Relaxed point defects in Ge (Fd-3m)

Each is one defect in a periodic cell, named by the atoms that it adds and removes. Nearby atoms may have rearranged, and its site needn't be the most stable one. Unless it was free, the lattice is the bulk crystal's, which may come from another functional.

Cr in place of one Ge atom (CrGe53, charge -1, atomic moments summing to 2.6 μB), relaxed in r2SCAN:
54
Lattice="8.5096 -8.5096 0 8.5096 0 8.5096 0 -8.5096 8.5096" pbc="T T T"
Ge 7.805 -6.402 2.096
Ge 4.964 -3.544 2.124
Ge 2.108 -0.699 2.092
Ge 9.236 -10.635 3.531
Ge 6.379 -7.78 3.532
Ge 3.544 -4.963 3.55
Ge 7.8 -9.217 4.93
Ge 10.636 -6.385 4.935
Ge 4.961 -6.389 4.959
Ge 2.119 -3.549 4.961
Ge 7.809 -3.538 4.966
Ge 4.969 -0.702 4.965
Ge 9.258 -13.476 6.402
Ge 6.39 -10.631 6.368
Ge 12.056 -10.639 6.378
Ge 3.548 -7.76 6.398
Ge 9.218 -7.801 6.368
Ge 6.38 -4.962 6.376
Ge 7.806 -12.056 7.784
Ge 4.966 -9.214 7.782
Ge 10.634 -9.218 7.789
Ge 7.802 -6.383 7.788
Ge 13.471 -6.382 7.784
Ge 4.962 -3.548 7.79
Ge 10.637 -3.547 7.786
Ge 2.153 -6.367 7.856
Ge 7.783 -0.721 7.881
Cr 9.221 -16.3 9.197
Ge 6.382 -13.473 9.208
Ge 12.083 -13.448 9.194
Ge 14.862 -10.666 9.199
Ge 3.547 -10.635 9.208
Ge 9.219 -10.638 9.222
Ge 6.383 -7.799 9.221
Ge 12.056 -7.8 9.219
Ge 9.219 -4.962 9.221
Ge 10.646 -12.059 10.627
Ge 7.807 -9.213 10.635
Ge 13.476 -9.225 10.628
Ge 4.962 -6.375 10.627
Ge 10.633 -6.386 10.634
Ge 7.794 -3.541 10.629
Ge 12.054 -16.326 12.038
Ge 9.207 -13.477 12.037
Ge 14.9 -13.48 12.06
Ge 6.385 -10.634 12.06
Ge 12.048 -10.629 12.06
Ge 9.22 -7.799 12.077
Ge 13.474 -12.055 13.459
Ge 10.641 -9.213 13.499
Ge 7.805 -6.38 13.499
Ge 14.9 -16.336 14.915
Ge 12.05 -13.477 14.876
Ge 9.196 -10.625 14.918

Cr in place of one Ge atom (CrGe53, charge +1, atomic moments summing to 4 μB), loosely relaxed in r2SCAN:
54
Lattice="8.5096 -8.5096 0 8.5096 0 8.5096 0 -8.5096 8.5096" pbc="T T T"
Ge 4.943 -3.523 2.149
Ge 2.14 -0.731 2.104
Ge 7.539 -6.248 2.363
Ge 9.247 -10.644 3.514
Ge 3.531 -4.965 3.544
Ge 6.3 -7.876 3.608
Ge 10.663 -6.411 4.947
Ge 7.825 -9.252 4.957
Ge 4.931 -6.378 4.995
Ge 2.123 -3.559 4.978
Ge 7.802 -3.527 4.992
Ge 4.985 -0.706 4.984
Ge 9.251 -13.497 6.381
Ge 6.39 -10.659 6.361
Ge 12.065 -10.644 6.37
Ge 3.535 -7.795 6.375
Ge 9.222 -7.804 6.359
Ge 6.385 -4.966 6.377
Ge 7.827 -12.069 7.787
Ge 4.976 -9.227 7.773
Ge 10.643 -9.223 7.785
Ge 2.124 -6.45 7.811
Ge 7.812 -6.391 7.791
Ge 13.468 -6.4 7.777
Ge 10.648 -3.56 7.776
Ge 4.986 -3.544 7.804
Ge 7.875 -0.64 7.873
Ge 12.061 -13.493 9.138
Ge 6.353 -13.456 9.184
Ge 3.545 -10.634 9.18
Ge 9.22 -10.636 9.203
Ge 14.921 -10.618 9.157
Ge 6.383 -7.807 9.196
Ge 12.054 -7.799 9.206
Ge 9.222 -4.957 9.199
Cr 9.137 -16.117 9.419
Ge 10.661 -12.069 10.586
Ge 13.467 -9.251 10.6
Ge 7.809 -9.216 10.63
Ge 4.967 -6.379 10.611
Ge 10.633 -6.386 10.628
Ge 7.805 -3.536 10.618
Ge 12.076 -16.331 12.019
Ge 9.264 -13.466 12.044
Ge 14.907 -13.481 12.015
Ge 12.047 -10.651 12.03
Ge 6.394 -10.625 12.054
Ge 9.222 -7.8 12.05
Ge 13.488 -12.067 13.438
Ge 10.651 -9.223 13.464
Ge 7.808 -6.374 13.474
Ge 14.928 -16.316 14.898
Ge 12.068 -13.476 14.857
Ge 9.234 -10.6 14.911

Cr in place of one Ge atom (CrGe53, atomic moments summing to 2.1 μB), relaxed in HSE06:
54
Lattice="8.5096 -8.5096 0 8.5096 0 8.5096 0 -8.5096 8.5096" pbc="T T T"
Ge 4.964 -3.545 2.136
Ge 7.744 -6.313 2.164
Ge 2.193 -0.768 2.163
Ge 9.216 -10.653 3.553
Ge 6.366 -7.798 3.552
Ge 3.541 -4.969 3.553
Ge 7.804 -9.212 4.951
Ge 4.947 -6.389 4.977
Ge 10.639 -6.383 4.953
Ge 2.124 -3.562 4.977
Ge 7.802 -3.531 4.976
Ge 4.978 -0.705 4.974
Ge 9.216 -13.489 6.391
Ge 6.384 -10.633 6.367
Ge 12.055 -10.635 6.381
Ge 3.527 -7.799 6.393
Ge 9.221 -7.798 6.38
Ge 6.381 -4.966 6.38
Ge 7.806 -12.046 7.779
Ge 4.97 -9.213 7.78
Ge 10.637 -9.216 7.792
Ge 2.07 -6.436 7.822
Ge 7.801 -6.382 7.792
Ge 13.468 -6.384 7.783
Ge 10.635 -3.553 7.783
Ge 4.962 -3.547 7.788
Ge 7.845 -0.667 7.8
Ge 6.366 -13.452 9.188
Ge 12.04 -13.488 9.171
Ge 3.566 -10.654 9.188
Ge 9.22 -10.637 9.219
Ge 14.905 -10.625 9.171
Ge 6.379 -7.798 9.219
Ge 12.059 -7.8 9.22
Ge 9.218 -4.961 9.219
Cr 9.204 -16.324 9.364
Ge 10.651 -12.062 10.61
Ge 7.803 -9.214 10.628
Ge 13.489 -9.226 10.611
Ge 4.954 -6.369 10.611
Ge 10.635 -6.384 10.628
Ge 7.792 -3.533 10.612
Ge 14.891 -13.469 12.035
Ge 12.062 -10.636 12.034
Ge 12.077 -16.303 12.061
Ge 9.231 -13.451 12.063
Ge 6.388 -10.631 12.06
Ge 9.22 -7.799 12.061
Ge 13.476 -12.052 13.45
Ge 10.65 -9.222 13.457
Ge 7.795 -6.372 13.457
Ge 14.906 -16.303 14.893
Ge 12.06 -13.471 14.878
Ge 9.231 -10.624 14.892

Cr in place of one Ge atom (CrGe53, charge -1, atomic moments summing to 2.6 μB), relaxed in HSE06:
54
Lattice="8.5096 -8.5096 0 8.5096 0 8.5096 0 -8.5096 8.5096" pbc="T T T"
Ge 7.795 -6.392 2.1
Ge 4.966 -3.543 2.117
Ge 2.118 -0.708 2.096
Ge 9.236 -10.632 3.531
Ge 6.381 -7.781 3.533
Ge 3.547 -4.96 3.552
Ge 7.8 -9.217 4.934
Ge 10.637 -6.384 4.938
Ge 4.961 -6.394 4.956
Ge 2.113 -3.548 4.956
Ge 7.817 -3.54 4.963
Ge 4.968 -0.694 4.961
Ge 9.265 -13.478 6.405
Ge 6.388 -10.63 6.372
Ge 12.057 -10.64 6.37
Ge 3.546 -7.754 6.401
Ge 9.218 -7.801 6.372
Ge 6.379 -4.962 6.371
Ge 7.811 -12.055 7.779
Ge 4.965 -9.209 7.779
Ge 10.638 -9.22 7.787
Ge 7.8 -6.38 7.788
Ge 13.471 -6.388 7.784
Ge 4.962 -3.548 7.786
Ge 10.632 -3.548 7.782
Ge 2.17 -6.35 7.853
Ge 7.764 -0.737 7.877
Cr 9.22 -16.302 9.182
Ge 6.383 -13.472 9.201
Ge 12.089 -13.442 9.198
Ge 14.855 -10.673 9.2
Ge 3.546 -10.636 9.2
Ge 9.221 -10.638 9.223
Ge 6.382 -7.799 9.222
Ge 12.055 -7.803 9.223
Ge 9.217 -4.961 9.224
Ge 10.648 -12.059 10.629
Ge 7.806 -9.214 10.637
Ge 13.479 -9.226 10.629
Ge 4.961 -6.373 10.629
Ge 10.633 -6.385 10.637
Ge 7.792 -3.539 10.63
Ge 12.051 -16.325 12.037
Ge 9.207 -13.481 12.037
Ge 14.905 -13.485 12.064
Ge 6.384 -10.637 12.063
Ge 12.045 -10.623 12.064
Ge 9.22 -7.8 12.08
Ge 13.475 -12.054 13.458
Ge 10.639 -9.211 13.505
Ge 7.808 -6.382 13.506
Ge 14.901 -16.341 14.918
Ge 12.052 -13.478 14.88
Ge 9.189 -10.622 14.922

Cr in place of one Ge atom (CrGe53, charge -2, atomic moments summing to 3.2 μB), relaxed in HSE06:
54
Lattice="8.5096 -8.5096 0 8.5096 0 8.5096 0 -8.5096 8.5096" pbc="T T T"
Ge 4.962 -3.547 2.097
Ge 7.844 -6.419 2.169
Ge 2.103 -0.656 2.172
Ge 9.25 -10.631 3.557
Ge 6.381 -7.771 3.56
Ge 3.551 -4.957 3.557
Ge 7.797 -9.222 4.95
Ge 4.952 -6.398 4.966
Ge 10.648 -6.372 4.958
Ge 2.11 -3.557 4.966
Ge 7.814 -3.54 4.961
Ge 4.971 -0.7 4.962
Ge 9.262 -13.488 6.389
Ge 12.068 -10.654 6.382
Ge 6.383 -10.638 6.387
Ge 3.535 -7.759 6.385
Ge 9.22 -7.798 6.381
Ge 6.366 -4.95 6.381
Ge 7.806 -12.079 7.785
Ge 4.942 -9.215 7.783
Ge 10.644 -9.224 7.791
Ge 2.075 -6.444 7.813
Ge 7.794 -6.374 7.792
Ge 13.498 -6.383 7.785
Ge 4.96 -3.55 7.83
Ge 10.634 -3.518 7.786
Ge 7.829 -0.665 7.773
Ge 12.025 -13.506 9.145
Ge 14.92 -10.606 9.141
Ge 6.419 -13.508 9.249
Ge 9.221 -10.651 9.22
Ge 3.512 -10.599 9.249
Ge 6.368 -7.799 9.221
Ge 12.07 -7.798 9.219
Ge 9.219 -4.947 9.22
Cr 9.194 -16.338 9.261
Ge 10.647 -12.091 10.618
Ge 7.799 -9.221 10.629
Ge 13.515 -9.219 10.614
Ge 4.932 -6.372 10.618
Ge 10.639 -6.379 10.629
Ge 7.801 -3.499 10.614
Ge 14.901 -13.468 12.024
Ge 12.058 -10.629 12.024
Ge 12.066 -16.325 12.077
Ge 9.201 -13.471 12.071
Ge 6.376 -10.646 12.061
Ge 9.219 -7.799 12.066
Ge 13.477 -12.051 13.446
Ge 10.65 -9.225 13.473
Ge 7.795 -6.367 13.472
Ge 14.892 -16.341 14.877
Ge 12.063 -13.463 14.9
Ge 9.183 -10.629 14.884

Cr in place of one Ge atom (CrGe53, charge +2, atomic moments summing to 3.5 μB), loosely relaxed in HSE06:
54
Lattice="8.5096 -8.5096 0 8.5096 0 8.5096 0 -8.5096 8.5096" pbc="T T T"
Ge 2.229 -0.803 2.144
Ge 4.952 -3.533 2.173
Ge 7.549 -6.129 2.326
Ge 9.234 -10.666 3.529
Ge 3.528 -4.979 3.541
Ge 6.335 -7.853 3.559
Ge 7.834 -9.225 4.947
Ge 10.654 -6.418 4.948
Ge 4.928 -6.379 4.997
Ge 2.134 -3.575 4.996
Ge 7.791 -3.52 4.989
Ge 4.997 -0.715 4.996
Ge 6.392 -10.638 6.332
Ge 9.215 -13.504 6.393
Ge 12.06 -10.637 6.374
Ge 3.513 -7.826 6.397
Ge 9.22 -7.798 6.366
Ge 6.392 -4.977 6.37
Ge 7.824 -12.025 7.77
Ge 4.995 -9.224 7.773
Ge 10.641 -9.217 7.786
Ge 7.81 -6.39 7.797
Ge 13.448 -6.4 7.772
Ge 4.975 -3.557 7.787
Ge 10.646 -3.58 7.774
Ge 7.872 -0.652 7.839
Ge 2.057 -6.465 7.856
Ge 6.331 -13.416 9.126
Ge 3.583 -10.673 9.146
Ge 12.046 -13.5 9.156
Ge 9.219 -10.62 9.2
Ge 14.916 -10.628 9.162
Ge 6.385 -7.803 9.198
Ge 12.042 -7.794 9.204
Ge 9.221 -4.965 9.201
Cr 9.128 -16.234 9.52
Ge 10.668 -12.042 10.585
Ge 7.809 -9.209 10.63
Ge 13.467 -9.239 10.59
Ge 4.968 -6.38 10.614
Ge 10.629 -6.387 10.631
Ge 7.802 -3.546 10.617
Ge 12.094 -16.323 12.037
Ge 14.896 -13.474 12.018
Ge 6.4 -10.617 12.048
Ge 12.065 -10.64 12.027
Ge 9.216 -7.796 12.044
Ge 9.291 -13.431 12.058
Ge 13.483 -12.062 13.446
Ge 10.646 -9.223 13.448
Ge 7.799 -6.374 13.463
Ge 12.061 -13.48 14.843
Ge 14.923 -16.298 14.898
Ge 9.254 -10.613 14.898

Cr in place of one Ge atom (CrGe53, charge +1, atomic moments summing to 4 μB), relaxed in HSE06:
54
Lattice="8.5096 -8.5096 0 8.5096 0 8.5096 0 -8.5096 8.5096" pbc="T T T"
Ge 4.95 -3.528 2.146
Ge 2.155 -0.756 2.134
Ge 7.547 -6.243 2.368
Ge 9.217 -10.646 3.523
Ge 3.534 -4.971 3.531
Ge 6.304 -7.884 3.597
Ge 7.818 -9.243 4.968
Ge 4.94 -6.372 4.981
Ge 10.648 -6.409 4.957
Ge 2.138 -3.559 4.967
Ge 7.8 -3.521 4.98
Ge 4.987 -0.714 4.973
Ge 9.246 -13.494 6.377
Ge 6.392 -10.663 6.371
Ge 12.062 -10.638 6.367
Ge 3.544 -7.801 6.374
Ge 9.218 -7.805 6.376
Ge 6.394 -4.969 6.367
Ge 7.836 -12.063 7.784
Ge 4.99 -9.218 7.77
Ge 10.642 -9.225 7.784
Ge 2.173 -6.399 7.792
Ge 7.808 -6.386 7.791
Ge 13.455 -6.408 7.779
Ge 10.637 -3.566 7.776
Ge 4.992 -3.541 7.783
Ge 7.846 -0.666 7.875
Ge 6.356 -13.462 9.16
Ge 12.075 -13.476 9.15
Ge 3.55 -10.637 9.154
Ge 9.224 -10.635 9.212
Ge 14.913 -10.628 9.169
Ge 6.386 -7.801 9.208
Ge 12.047 -7.807 9.218
Ge 9.217 -4.961 9.212
Cr 9.149 -16.109 9.39
Ge 10.662 -12.064 10.585
Ge 13.456 -9.259 10.599
Ge 7.814 -9.211 10.621
Ge 4.972 -6.371 10.608
Ge 10.628 -6.389 10.623
Ge 7.791 -3.546 10.617
Ge 12.067 -16.308 12.023
Ge 9.266 -13.466 12.047
Ge 14.898 -13.48 12.04
Ge 6.397 -10.624 12.04
Ge 12.052 -10.661 12.051
Ge 9.223 -7.804 12.055
Ge 13.483 -12.069 13.455
Ge 10.648 -9.223 13.458
Ge 7.808 -6.381 13.467
Ge 14.922 -16.313 14.903
Ge 12.061 -13.482 14.868
Ge 9.233 -10.599 14.916
